Relaxed structures: P21/m Pt6Si5(001) on Pm-3m HoRh(110)

3 cells of Pt6Si5(001) on 4 of HoRh(110), with [010] along [001]; the film is strained by +3.0% and −4.1% in the plane and +0.7% along its normal. The learned potential PET-MAD placed the film on the substrate, for up to three pairs of terminations. DFT then relaxed up to 6 Å on each side of the interface, with the rest of the substrate held and the rest of the film rigid, and the same atoms of each slab alone.

The interface (20 Ho, 36 Pt, 20 Rh and 30 Si atoms), relaxed in r2SCAN+rVV10:
106
Lattice="3.3742 0 0 0 19.0876 0 0 0 40.32" pbc="T T F"
Ho 0.001 -0.001 7.338
Ho 0.001 4.771 7.338
Ho 0.001 9.543 7.338
Ho 0.001 14.315 7.338
Rh 1.69 2.378 7.604
Rh 1.69 7.15 7.604
Rh 1.69 11.922 7.604
Rh 1.69 16.694 7.604
Rh 1.688 4.769 9.742
Rh 1.688 9.541 9.742
Rh 1.688 14.313 9.742
Rh 1.688 19.085 9.742
Ho 0.002 2.384 9.828
Ho 0.002 7.155 9.828
Ho 0.002 11.927 9.828
Ho 0.002 16.699 9.828
Ho 0 0 12.243
Rh 1.687 2.386 12.243
Ho 0 4.772 12.243
Rh 1.687 7.158 12.243
Ho 0 9.544 12.243
Rh 1.687 11.93 12.243
Ho 0 14.316 12.243
Rh 1.687 16.702 12.243
Rh 1.685 0.021 14.564
Ho 3.372 2.398 14.639
Ho 3.372 7.115 14.613
Rh 1.685 9.554 14.592
Ho 3.371 12.028 14.635
Ho 3.372 16.664 14.551
Rh 1.685 4.77 14.652
Rh 1.685 14.34 14.741
Rh 1.684 16.891 16.735
Ho 3.37 9.464 16.924
Ho 3.371 19.041 16.946
Rh 1.683 2.275 17.008
Rh 1.683 12.117 17.012
Ho 3.369 4.722 17.104
Rh 1.683 7.116 17.054
Ho 3.369 14.693 17.361
Si 3.369 11.976 18.68
Pt 1.682 10.259 19.235
Pt 1.681 3.732 19.294
Si 1.681 6.122 19.369
Pt 1.68 16.311 19.369
Pt 3.368 1.343 19.484
Pt 3.369 7.776 19.452
Si 1.681 18.732 19.521
Pt 1.683 13.418 19.699
Si 3.368 9.706 20.942
Si 3.367 15.775 20.914
Si 3.368 3.296 20.965
Si 3.368 0.431 21.672
Si 3.368 6.9 21.663
Si 3.368 13.307 21.655
Pt 1.681 5.041 21.754
Pt 1.681 11.443 21.813
Pt 1.681 17.725 21.779
Pt 3.367 3.275 23.349
Pt 3.367 9.632 23.336
Pt 3.367 15.98 23.321
Pt 1.681 0.845 23.408
Pt 1.681 7.21 23.406
Pt 1.681 13.581 23.481
Si 1.679 4.789 24.25
Si 1.679 11.152 24.25
Si 1.679 17.514 24.25
Si 3.37 1.616 25.102
Si 3.37 7.979 25.102
Si 3.37 14.341 25.102
Pt 1.682 0.146 26.142
Pt 3.373 3.952 26.069
Pt 1.682 6.508 26.142
Pt 3.373 10.314 26.069
Pt 1.682 12.871 26.142
Pt 3.373 16.677 26.069
Si 1.684 2.485 27.11
Si 1.684 8.848 27.11
Si 1.684 15.21 27.11
Si 3.37 5.669 27.96
Si 3.37 12.032 27.96
Si 3.37 18.395 27.96
Pt 3.368 3.236 28.801
Pt 3.368 9.598 28.801
Pt 3.368 15.96 28.801
Pt 1.684 0.857 28.888
Pt 1.684 7.22 28.888
Pt 1.684 13.582 28.888
Pt 3.368 5.438 30.394
Pt 3.368 11.8 30.394
Pt 3.368 18.163 30.394
Si 1.683 3.635 30.537
Si 1.683 9.997 30.537
Si 1.683 16.36 30.537
Si 1.684 0.756 31.324
Si 1.684 7.118 31.324
Si 1.684 13.481 31.324
Pt 1.688 2.777 32.697
Pt 1.688 9.139 32.697
Pt 1.688 15.502 32.697
Si 0.002 4.433 32.76
Si 0.002 10.795 32.76
Si 0.002 17.158 32.76
Pt 3.37 0.417 32.912
Pt 3.37 6.78 32.912
Pt 3.37 13.142 32.912

The strained slab of P21/m Pt6Si5(001) alone (36 Pt and 30 Si atoms), relaxed in r2SCAN+rVV10:
66
Lattice="3.3742 0 0 0 19.0876 0 0 0 26.88" pbc="T T F"
Pt 1.677 3.683 6.689
Pt 1.677 10.045 6.689
Pt 1.677 16.408 6.689
Si 1.677 6.046 6.777
Si 1.677 12.408 6.777
Si 1.677 18.771 6.777
Pt 3.364 1.322 6.854
Pt 3.364 7.685 6.854
Pt 3.364 14.047 6.854
Si 3.364 3.336 8.231
Si 3.364 9.699 8.231
Si 3.364 16.061 8.231
Si 3.364 0.451 9.013
Si 3.364 6.813 9.013
Si 3.364 13.176 9.013
Pt 1.676 5.044 9.16
Pt 1.676 11.406 9.16
Pt 1.676 17.769 9.16
Pt 3.363 3.263 10.651
Pt 3.363 9.625 10.651
Pt 3.363 15.988 10.651
Pt 1.677 0.891 10.752
Pt 1.677 7.253 10.752
Pt 1.677 13.616 10.752
Si 1.675 4.792 11.584
Si 1.675 11.155 11.584
Si 1.675 17.517 11.584
Si 3.366 1.619 12.436
Si 3.366 7.982 12.436
Si 3.366 14.344 12.436
Pt 3.369 3.955 13.403
Pt 3.369 10.317 13.403
Pt 3.369 16.68 13.403
Pt 1.678 0.149 13.476
Pt 1.678 6.511 13.476
Pt 1.678 12.874 13.476
Si 1.68 2.488 14.444
Si 1.68 8.85 14.444
Si 1.68 15.213 14.444
Si 3.366 5.672 15.294
Si 3.366 12.035 15.294
Si 3.366 18.397 15.294
Pt 3.363 3.238 16.135
Pt 3.363 9.601 16.135
Pt 3.363 15.963 16.135
Pt 1.68 0.86 16.222
Pt 1.68 7.223 16.222
Pt 1.68 13.585 16.222
Pt 3.363 5.441 17.727
Pt 3.363 11.803 17.727
Pt 3.363 18.166 17.727
Si 1.679 3.638 17.871
Si 1.679 10 17.871
Si 1.679 16.363 17.871
Si 1.68 0.759 18.658
Si 1.68 7.121 18.658
Si 1.68 13.484 18.658
Pt 1.684 2.78 20.031
Pt 1.684 9.142 20.031
Pt 1.684 15.505 20.031
Si 3.372 4.435 20.094
Si 3.372 10.798 20.094
Si 3.372 17.16 20.094
Pt 3.366 0.42 20.246
Pt 3.366 6.782 20.246
Pt 3.366 13.145 20.246

The interface (20 Ho, 36 Pt, 20 Rh and 30 Si atoms), relaxed in r2SCAN+rVV10:
106
Lattice="3.3742 0 0 0 19.0876 0 0 0 40.32" pbc="T T F"
Ho 0.001 -0.001 7.205
Ho 0.001 4.771 7.205
Ho 0.001 9.543 7.205
Ho 0.001 14.315 7.205
Rh 1.69 2.378 7.472
Rh 1.69 7.15 7.472
Rh 1.69 11.922 7.472
Rh 1.69 16.694 7.472
Rh 1.688 4.769 9.61
Rh 1.688 9.541 9.61
Rh 1.688 14.313 9.61
Rh 1.688 19.085 9.61
Ho 0.002 2.384 9.696
Ho 0.002 7.155 9.696
Ho 0.002 11.927 9.696
Ho 0.002 16.699 9.696
Ho 0 0 12.11
Rh 1.687 2.386 12.11
Ho 0 4.772 12.11
Rh 1.687 7.158 12.11
Ho 0 9.544 12.11
Rh 1.687 11.93 12.11
Ho 0 14.316 12.11
Rh 1.687 16.702 12.11
Rh 1.687 19.074 14.353
Ho 3.374 2.457 14.461
Ho 3.374 7.105 14.511
Rh 1.687 9.585 14.479
Ho 0 12.015 14.477
Ho 3.374 16.64 14.467
Rh 1.686 4.762 14.598
Rh 1.687 14.345 14.551
Ho 3.373 19.054 16.614
Rh 1.686 2.065 16.802
Rh 1.686 7.346 16.813
Ho 3.373 9.738 16.849
Rh 1.686 12.135 16.849
Rh 1.686 16.791 16.911
Ho 3.373 14.508 17.092
Ho 3.373 4.393 17.231
Si 3.373 7.307 18.552
Si 1.686 0.534 19.02
Pt 1.686 5.74 19.073
Pt 3.373 11.457 19.089
Pt 3.373 17.901 19.097
Si 1.686 13.074 19.155
Pt 1.686 9.004 19.294
Pt 1.686 2.896 19.425
Pt 1.686 15.442 19.421
Pt 3.373 0.896 21.073
Pt 3.373 7.246 21.083
Pt 3.373 13.627 21.108
Si 3.373 3.234 21.194
Si 3.373 9.57 21.288
Si 3.373 15.966 21.25
Pt 1.686 11.178 21.401
Pt 1.686 17.577 21.431
Pt 1.686 4.837 21.506
Si 1.685 0.417 22.795
Si 1.686 6.798 22.792
Si 1.686 13.115 22.8
Pt 3.372 2.039 23.63
Si 1.687 3.923 23.629
Pt 3.372 8.425 23.629
Si 1.686 10.311 23.592
Pt 3.373 14.802 23.617
Si 1.687 16.693 23.597
Pt 1.684 0.279 25.209
Pt 1.684 6.642 25.209
Pt 1.684 13.004 25.209
Pt 0 4.218 25.308
Pt 0 10.581 25.308
Pt 0 16.944 25.308
Si 3.372 1.827 26.126
Si 3.372 8.189 26.126
Si 3.372 14.552 26.126
Si 1.688 5.016 26.978
Si 1.688 11.379 26.978
Si 1.688 17.741 26.978
Pt 1.691 0.989 27.945
Pt 1.691 7.352 27.945
Pt 1.691 13.714 27.945
Pt 0 3.546 28.018
Pt 0 9.908 28.018
Pt 0 16.271 28.018
Si 0.004 5.916 29.024
Si 0.004 12.278 29.024
Si 0.004 18.641 29.024
Si 1.696 2.674 29.892
Si 1.696 9.036 29.892
Si 1.696 15.399 29.892
Pt 1.69 0.363 30.726
Pt 0.01 4.223 30.674
Pt 1.69 6.725 30.726
Pt 0.01 10.586 30.674
Pt 1.69 13.088 30.726
Pt 0.01 16.948 30.674
Si 0.004 0.568 32.537
Pt 1.691 2.553 32.463
Si 0.004 6.931 32.537
Pt 1.691 8.915 32.463
Si 0.004 13.293 32.537
Pt 1.691 15.278 32.463
Si 0.004 4.304 33.047
Si 0.004 10.667 33.047
Si 0.004 17.029 33.047

The strained slab of P21/m Pt6Si5(001) alone (36 Pt and 30 Si atoms), relaxed in r2SCAN+rVV10:
66
Lattice="3.3742 0 0 0 19.0876 0 0 0 28" pbc="T T F"
Si 1.687 0.279 6.98
Si 1.687 6.642 6.98
Si 1.687 13.004 6.98
Pt 3.374 5.058 7.105
Pt 3.374 11.42 7.105
Pt 3.374 17.783 7.105
Pt 1.685 2.597 7.495
Pt 1.685 8.96 7.495
Pt 1.685 15.322 7.495
Pt 3.371 0.828 9.05
Pt 3.371 7.191 9.05
Pt 3.371 13.553 9.05
Si 3.372 3.184 9.137
Si 3.372 9.546 9.137
Si 3.372 15.909 9.137
Pt 1.685 4.813 9.377
Pt 1.685 11.176 9.377
Pt 1.685 17.538 9.377
Si 1.684 0.385 10.751
Si 1.684 6.747 10.751
Si 1.684 13.11 10.751
Si 1.685 3.928 11.53
Si 1.685 10.291 11.53
Si 1.685 16.653 11.53
Pt 3.371 2.062 11.555
Pt 3.371 8.425 11.555
Pt 3.371 14.787 11.555
Pt 1.682 0.283 13.141
Pt 1.682 6.646 13.141
Pt 1.682 13.008 13.141
Pt 3.372 4.222 13.241
Pt 3.372 10.585 13.241
Pt 3.372 16.947 13.241
Si 3.37 1.83 14.058
Si 3.37 8.193 14.058
Si 3.37 14.555 14.058
Si 1.686 5.02 14.91
Si 1.686 11.383 14.91
Si 1.686 17.745 14.91
Pt 1.689 0.993 15.877
Pt 1.689 7.355 15.877
Pt 1.689 13.718 15.877
Pt 3.373 3.55 15.95
Pt 3.373 9.912 15.95
Pt 3.373 16.275 15.95
Si 0.002 5.92 16.956
Si 0.002 12.282 16.956
Si 0.002 18.645 16.956
Si 1.694 2.678 17.825
Si 1.694 9.04 17.825
Si 1.694 15.402 17.825
Pt 0.007 4.227 18.606
Pt 0.007 10.589 18.606
Pt 0.007 16.952 18.606
Pt 1.687 0.366 18.659
Pt 1.687 6.729 18.659
Pt 1.687 13.091 18.659
Pt 1.688 2.557 20.396
Pt 1.688 8.919 20.396
Pt 1.688 15.282 20.396
Si 0.002 0.572 20.47
Si 0.002 6.935 20.47
Si 0.002 13.297 20.47
Si 0.002 4.308 20.979
Si 0.002 10.671 20.979
Si 0.002 17.033 20.979

The interface (20 Ho, 36 Pt, 20 Rh and 30 Si atoms), relaxed in r2SCAN+rVV10:
106
Lattice="3.3742 0 0 0 19.0876 0 0 0 40.32" pbc="T T F"
Ho 0.001 -0.001 7.386
Ho 0.001 4.771 7.386
Ho 0.001 9.543 7.386
Ho 0.001 14.315 7.386
Rh 1.69 2.378 7.652
Rh 1.69 7.15 7.652
Rh 1.69 11.922 7.652
Rh 1.69 16.694 7.652
Rh 1.688 4.769 9.791
Rh 1.688 9.541 9.791
Rh 1.688 14.313 9.791
Rh 1.688 19.085 9.791
Ho 0.002 2.384 9.876
Ho 0.002 7.155 9.876
Ho 0.002 11.927 9.876
Ho 0.002 16.699 9.876
Ho 0 0 12.291
Rh 1.687 2.386 12.291
Ho 0 4.772 12.291
Rh 1.687 7.158 12.291
Ho 0 9.544 12.291
Rh 1.687 11.93 12.291
Ho 0 14.316 12.291
Rh 1.687 16.702 12.291
Ho 3.372 7.159 14.635
Ho 3.371 11.887 14.603
Rh 1.685 14.357 14.585
Ho 3.371 2.312 14.673
Rh 1.685 4.734 14.677
Rh 1.684 9.54 14.73
Ho 3.372 16.812 14.707
Rh 1.684 0.021 14.8
Ho 3.37 14.334 16.842
Ho 3.372 4.633 16.984
Rh 1.682 6.922 17.058
Ho 3.369 9.532 17.143
Rh 1.681 12.075 17.067
Rh 1.684 2.431 17.207
Ho 3.366 0.036 17.31
Rh 1.683 16.557 17.648
Si 3.368 12.108 18.75
Si 3.367 6.76 18.858
Si 3.363 2.802 19.276
Pt 1.68 8.444 19.281
Si 3.367 15.808 19.349
Pt 1.681 13.962 19.415
Si 1.679 17.887 19.564
Pt 1.677 1.15 19.681
Si 3.365 10.125 19.949
Pt 1.674 3.453 21.237
Pt 3.364 6.065 21.173
Pt 3.365 12.319 21.312
Pt 1.676 16.126 21.285
Pt 3.364 18.558 21.322
Pt 1.678 9.797 21.593
Si 1.677 7.441 22.108
Si 1.678 13.805 22.102
Si 1.676 1.131 22.173
Si 3.362 4.247 22.828
Si 3.364 16.919 23.038
Si 3.364 10.649 23.119
Pt 3.364 0.247 23.992
Pt 1.676 2.789 24.028
Pt 3.364 6.538 23.974
Pt 3.364 12.989 24.007
Pt 1.677 15.463 24.03
Pt 1.676 9.065 24.163
Si 1.677 5.106 25.025
Si 1.677 11.469 25.025
Si 1.677 17.831 25.025
Si 3.363 1.928 25.875
Si 3.363 8.29 25.875
Si 3.363 14.653 25.875
Pt 3.362 5.902 26.698
Pt 3.362 12.265 26.698
Pt 3.362 18.628 26.698
Pt 1.678 3.479 26.793
Pt 1.678 9.842 26.793
Pt 1.678 16.204 26.793
Pt 3.362 1.676 28.365
Si 1.676 6.153 28.396
Pt 3.362 8.038 28.365
Si 1.676 12.516 28.396
Pt 3.362 14.401 28.365
Si 1.676 18.878 28.396
Si 1.677 3.323 29.18
Si 1.677 9.685 29.18
Si 1.677 16.048 29.18
Pt 1.674 5.255 30.554
Pt 1.674 11.617 30.554
Pt 1.674 17.98 30.554
Si 3.362 0.526 30.845
Si 3.362 6.889 30.845
Si 3.362 13.251 30.845
Pt 3.362 2.874 30.889
Pt 3.362 9.236 30.889
Pt 3.362 15.598 30.889
Pt 1.677 1.119 32.475
Pt 1.677 7.481 32.475
Pt 1.677 13.844 32.475
Si 1.68 3.468 32.871
Pt 3.366 5.083 32.885
Si 1.68 9.83 32.871
Pt 3.366 11.445 32.885
Si 1.68 16.193 32.871
Pt 3.366 17.808 32.885

The strained slab of P21/m Pt6Si5(001) alone (36 Pt and 30 Si atoms), relaxed in r2SCAN+rVV10:
66
Lattice="3.3742 0 0 0 19.0876 0 0 0 28" pbc="T T F"
Si 3.362 5.92 7.021
Si 3.364 12.281 7.021
Si 3.362 18.645 7.021
Si 3.361 3.353 7.52
Si 3.363 9.715 7.519
Si 3.362 16.079 7.52
Pt 1.675 1.223 7.61
Pt 1.675 7.585 7.61
Pt 1.677 13.947 7.61
Pt 1.674 3.468 9.305
Pt 1.676 9.831 9.305
Pt 1.675 16.193 9.305
Pt 3.361 5.968 9.437
Pt 3.363 12.33 9.437
Pt 3.362 18.693 9.437
Si 1.675 1.152 10.161
Si 1.674 7.514 10.161
Si 1.675 13.877 10.162
Si 3.362 4.244 11.04
Si 3.362 10.606 11.04
Si 3.362 16.968 11.04
Pt 3.362 0.266 12.108
Pt 1.675 2.804 12.095
Pt 3.362 6.629 12.108
Pt 1.675 9.166 12.095
Pt 3.362 12.991 12.108
Pt 1.675 15.529 12.095
Si 1.675 5.14 13.096
Si 1.675 11.502 13.096
Si 1.675 17.865 13.096
Si 3.36 1.962 13.946
Si 3.36 8.324 13.946
Si 3.36 14.687 13.946
Pt 3.36 5.936 14.768
Pt 3.36 12.299 14.768
Pt 3.36 18.662 14.768
Pt 1.676 3.513 14.864
Pt 1.676 9.876 14.864
Pt 1.676 16.238 14.864
Pt 3.36 1.71 16.436
Pt 3.36 8.072 16.436
Pt 3.36 14.435 16.436
Si 1.674 6.187 16.467
Si 1.674 12.55 16.467
Si 1.674 18.912 16.467
Si 1.675 3.357 17.251
Si 1.675 9.719 17.251
Si 1.675 16.082 17.251
Pt 1.672 5.289 18.625
Pt 1.672 11.651 18.625
Pt 1.672 18.014 18.625
Si 3.36 0.56 18.916
Si 3.36 6.923 18.916
Si 3.36 13.285 18.916
Pt 3.36 2.908 18.96
Pt 3.36 9.27 18.96
Pt 3.36 15.633 18.96
Pt 1.674 1.153 20.546
Pt 1.674 7.515 20.546
Pt 1.674 13.878 20.546
Si 1.678 3.502 20.942
Si 1.678 9.864 20.942
Si 1.678 16.227 20.942
Pt 3.364 5.117 20.956
Pt 3.364 11.479 20.956
Pt 3.364 17.842 20.956
